Relaxed structures: Fm-3m NaCl(100) on P4/nmm PbClF(001)

5 cells of NaCl(100) on 5 of PbClF(001), with [03-1] along [120]; the film is strained by +4.1% and +4.1% in the plane and −1.5% along its normal. The learned potential PET-MAD placed the film on the substrate, for up to three pairs of terminations. DFT then relaxed up to 6 Å on each side of the interface, with the rest of the substrate held and the rest of the film rigid, and the same atoms of each slab alone.

The interface (65 Cl, 30 F, 35 Na and 30 Pb atoms), relaxed in r2SCAN+rVV10:
160
Lattice="4.0876 8.1752 0 -8.1752 4.0876 0 0 0 53.76" pbc="T T F"
Cl -6.126 4.093 7.326
Cl -2.038 4.093 7.326
Cl -6.126 8.18 7.326
Cl -2.038 8.18 7.326
Cl 2.05 8.18 7.326
Pb -0.006 2.035 8.412
Pb -4.094 6.123 8.412
Pb -0.006 6.123 8.412
Pb -4.094 10.211 8.412
Pb -0.006 10.211 8.412
F 0.001 0.006 9.908
F -2.042 2.047 9.905
F -4.086 4.093 9.908
F 0.001 4.093 9.908
F -6.129 6.135 9.905
F -2.042 6.135 9.905
F 2.046 6.135 9.905
F -4.086 8.181 9.908
F 0.001 8.181 9.908
F -2.042 10.223 9.905
Pb -6.131 4.089 11.39
Pb -2.044 4.089 11.39
Pb 2.044 4.089 11.39
Pb -2.044 8.177 11.39
Pb 2.044 8.177 11.39
Cl -4.088 2.044 12.457
Cl 0 2.044 12.457
Cl -4.088 6.131 12.457
Cl 0 6.131 12.457
Cl -4.088 10.219 12.457
Cl -6.131 4.088 14.598
Cl -2.044 4.088 14.598
Cl 2.044 4.088 14.598
Cl -2.044 8.175 14.598
Cl 2.044 8.175 14.598
Pb -4.088 2.044 15.644
Pb 0 2.044 15.644
Pb -4.088 6.131 15.644
Pb 0 6.131 15.644
Pb -4.088 10.219 15.644
F 0 0 17.125
F -2.044 2.044 17.125
F -4.088 4.088 17.125
F 0 4.088 17.125
F -6.131 6.131 17.125
F -2.044 6.131 17.125
F 2.044 6.131 17.125
F -4.088 8.175 17.125
F 0 8.175 17.125
F -2.044 10.219 17.125
Pb -6.131 4.088 18.606
Pb -2.044 4.088 18.606
Pb 2.044 4.088 18.606
Pb -2.044 8.175 18.606
Pb 2.044 8.175 18.606
Cl -4.088 2.044 19.652
Cl 0 2.044 19.652
Cl -4.088 6.131 19.652
Cl 0 6.131 19.652
Cl -4.088 10.219 19.652
Cl -6.131 4.088 21.792
Cl -2.044 4.088 21.792
Cl 2.044 4.088 21.792
Cl -2.044 8.175 21.792
Cl 2.044 8.175 21.792
Pb -4.08 2.044 22.831
Pb -4.089 6.128 22.847
Pb -4.098 10.221 22.826
Pb -0.006 2.058 22.868
Pb -0.001 6.118 22.865
F -2.054 2.024 24.313
F -8.156 4.08 24.335
F -4.111 4.067 24.328
F 0.002 4.091 24.298
F -6.115 6.112 24.324
F 2.052 6.147 24.317
F -2.063 6.157 24.326
F -4.068 8.194 24.33
F -0.023 8.181 24.34
F -2.045 10.215 24.353
Pb -6.138 4.09 25.773
Pb -6.12 8.182 25.837
Pb -2.046 8.174 25.77
Pb 2.041 8.177 25.802
Pb -2.062 4.086 25.852
Cl 0.033 2.115 26.777
Cl -4.098 6.122 26.846
Cl -0.039 6.063 26.793
Cl -3.996 2.004 26.936
Cl -4.164 10.268 26.942
Cl -2.697 4.505 29.811
Cl -5.297 7.805 29.839
Na -3.21 1.672 29.946
Cl -1.962 10.245 29.933
Na -4.787 10.642 29.945
Cl -0.33 1.189 30.011
Na 0.09 4.111 29.99
Na -5.641 4.955 30.005
Cl 0.527 7.043 29.999
Na -2.341 7.367 30.012
Na -0.334 1.235 32.706
Cl -3.191 1.69 32.704
Cl 0.088 4.117 32.705
Na -2.755 4.511 32.663
Cl -5.604 4.944 32.699
Na 0.521 6.993 32.703
Cl -2.384 7.368 32.7
Na -5.239 7.804 32.667
Na -1.955 10.247 32.683
Cl -4.805 10.627 32.707
Cl -0.318 1.253 35.445
Na -3.18 1.662 35.445
Na 0.091 4.114 35.445
Cl -2.771 4.523 35.445
Na -5.632 4.932 35.445
Cl 0.499 6.976 35.445
Na -2.362 7.384 35.445
Cl -5.223 7.793 35.445
Cl -1.953 10.245 35.445
Na -4.815 10.654 35.445
Na -0.318 1.253 38.179
Cl -3.18 1.662 38.179
Cl 0.091 4.114 38.179
Na -2.771 4.523 38.179
Cl -5.632 4.932 38.179
Na 0.499 6.976 38.179
Cl -2.362 7.384 38.179
Na -5.223 7.793 38.179
Na -1.953 10.245 38.179
Cl -4.815 10.654 38.179
Cl -0.318 1.253 40.913
Na -3.18 1.662 40.913
Na 0.091 4.114 40.913
Cl -2.771 4.523 40.913
Na -5.632 4.932 40.913
Cl 0.499 6.976 40.913
Na -2.362 7.384 40.913
Cl -5.223 7.793 40.913
Cl -1.953 10.245 40.913
Na -4.815 10.654 40.913
Cl -3.18 1.66 43.64
Cl 0.09 4.112 43.64
Cl -5.632 4.93 43.64
Cl -2.362 7.382 43.64
Cl -4.815 10.652 43.64
Na -0.303 1.26 43.671
Na -2.756 4.53 43.671
Na 0.514 6.982 43.671
Na -5.209 7.8 43.671
Na -1.939 10.252 43.671
Na -3.174 1.662 46.337
Na 0.097 4.115 46.337
Na -5.626 4.932 46.337
Na -2.356 7.385 46.337
Na -4.809 10.655 46.337
Cl -0.314 1.25 46.438
Cl -2.767 4.521 46.438
Cl 0.503 6.973 46.438
Cl -5.219 7.791 46.438
Cl -1.949 10.243 46.438

The strained slab of Fm-3m NaCl(100) alone (35 Cl and 35 Na atoms), relaxed in r2SCAN+rVV10:
70
Lattice="4.0876 8.1752 0 -8.1752 4.0876 0 0 0 30.24" pbc="T T F"
Cl -0.313 1.251 6.86
Cl -2.766 4.519 6.866
Cl 0.504 6.974 6.862
Cl -5.218 7.795 6.864
Cl -1.946 10.245 6.868
Na -3.168 1.663 6.965
Na 0.105 4.109 6.965
Na -5.621 4.934 6.961
Na -2.347 7.384 6.963
Na -4.805 10.655 6.961
Na -0.318 1.26 9.621
Na -2.772 4.518 9.625
Na 0.497 6.976 9.624
Na -5.218 7.794 9.623
Na -1.961 10.25 9.626
Cl -3.18 1.659 9.658
Cl 0.087 4.115 9.655
Cl -5.636 4.936 9.656
Cl -2.366 7.385 9.657
Cl -4.816 10.659 9.658
Cl -0.322 1.255 12.387
Na -3.183 1.663 12.387
Na 0.087 4.116 12.387
Cl -2.775 4.524 12.387
Na -5.636 4.933 12.387
Cl 0.495 6.977 12.387
Na -2.366 7.386 12.387
Cl -5.227 7.795 12.387
Cl -1.957 10.247 12.387
Na -4.818 10.656 12.387
Na -0.322 1.255 15.121
Cl -3.183 1.663 15.121
Cl 0.087 4.116 15.121
Na -2.775 4.524 15.121
Cl -5.636 4.933 15.121
Na 0.495 6.977 15.121
Cl -2.366 7.386 15.121
Na -5.227 7.795 15.121
Na -1.957 10.247 15.121
Cl -4.818 10.656 15.121
Cl -0.322 1.255 17.855
Na -3.183 1.663 17.855
Na 0.087 4.116 17.855
Cl -2.775 4.524 17.855
Na -5.636 4.933 17.855
Cl 0.495 6.977 17.855
Na -2.366 7.386 17.855
Cl -5.227 7.795 17.855
Cl -1.957 10.247 17.855
Na -4.818 10.656 17.855
Na -0.307 1.261 20.613
Cl -3.184 1.661 20.583
Cl 0.086 4.114 20.583
Na -2.76 4.531 20.613
Cl -5.636 4.931 20.583
Na 0.51 6.984 20.613
Cl -2.366 7.384 20.583
Na -5.212 7.801 20.613
Na -1.942 10.254 20.613
Cl -4.819 10.654 20.583
Na -3.177 1.664 23.28
Na 0.093 4.117 23.28
Na -5.63 4.934 23.28
Na -2.36 7.386 23.28
Na -4.812 10.657 23.28
Cl -0.318 1.252 23.38
Cl -2.771 4.522 23.38
Cl 0.5 6.975 23.38
Cl -5.223 7.792 23.38
Cl -1.953 10.245 23.38
